Relaxed structures: Pm-3m TbMg(110) on Fm-3m CdF2(110)

1 cell of TbMg(110) on 1 of CdF2(110), with [001] along [1-10]; the film is strained by +0.4% and +0.4% in the plane and −0.1% along its normal. The learned potential PET-MAD placed the film on the substrate, for up to three pairs of terminations. DFT then relaxed up to 6 Å on each side of the interface, with the rest of the substrate held and the rest of the film rigid, and the same atoms of each slab alone.

The interface (10 Cd, 20 F, 5 Mg and 5 Tb atoms), relaxed in r2SCAN+rVV10:
40
Lattice="3.8031 0 0 0 5.3784 0 0 0 44.8" pbc="T T F"
F 0.003 1.417 7.123
F 3.801 3.964 7.117
Cd 1.903 2.69 7.314
Cd 3.802 5.378 8.964
F 1.902 1.318 9.096
F 1.9 4.059 9.099
F 3.802 1.342 10.944
F 3.801 4.034 10.944
Cd 1.901 2.689 10.98
Cd 0 0 12.845
F 1.902 1.345 12.845
F 1.902 4.034 12.845
F 0 1.345 14.747
Cd 1.902 2.689 14.747
F 0 4.034 14.747
Cd 0 0 16.648
F 1.902 1.345 16.648
F 1.902 4.034 16.648
F 0 1.345 18.55
Cd 1.902 2.689 18.55
F 0 4.034 18.55
F 1.901 1.32 20.438
Cd 3.803 5.366 20.446
F 1.901 4.037 20.48
Cd 1.902 2.651 22.244
F 0.001 1.294 22.392
F 0.001 4.003 22.494
F 1.906 2.464 24.412
Cd 0.001 5.332 24.36
F 0.005 2.82 26.206
Tb 1.907 1.751 26.426
Mg 0.007 4.54 27.184
Mg 0.007 2.182 29.552
Tb 1.908 4.885 29.762
Tb 1.908 2.147 32.385
Mg 0.007 4.836 32.385
Mg 0.007 2.147 35.014
Tb 1.904 4.835 35.101
Tb 1.907 2.136 37.61
Mg 0.005 4.827 37.769

The strained slab of Pm-3m TbMg(110) alone (5 Mg and 5 Tb atoms), relaxed in r2SCAN+rVV10:
10
Lattice="3.8031 0 0 0 5.3784 0 0 0 24" pbc="T T F"
Mg 0.013 4.76 6.491
Tb 1.915 2.071 6.846
Tb 1.914 4.761 9.207
Mg 0.012 2.071 9.405
Tb 1.914 2.072 12.002
Mg 0.013 4.762 12.002
Mg 0.012 2.072 14.631
Tb 1.91 4.76 14.718
Tb 1.913 2.062 17.227
Mg 0.011 4.752 17.386
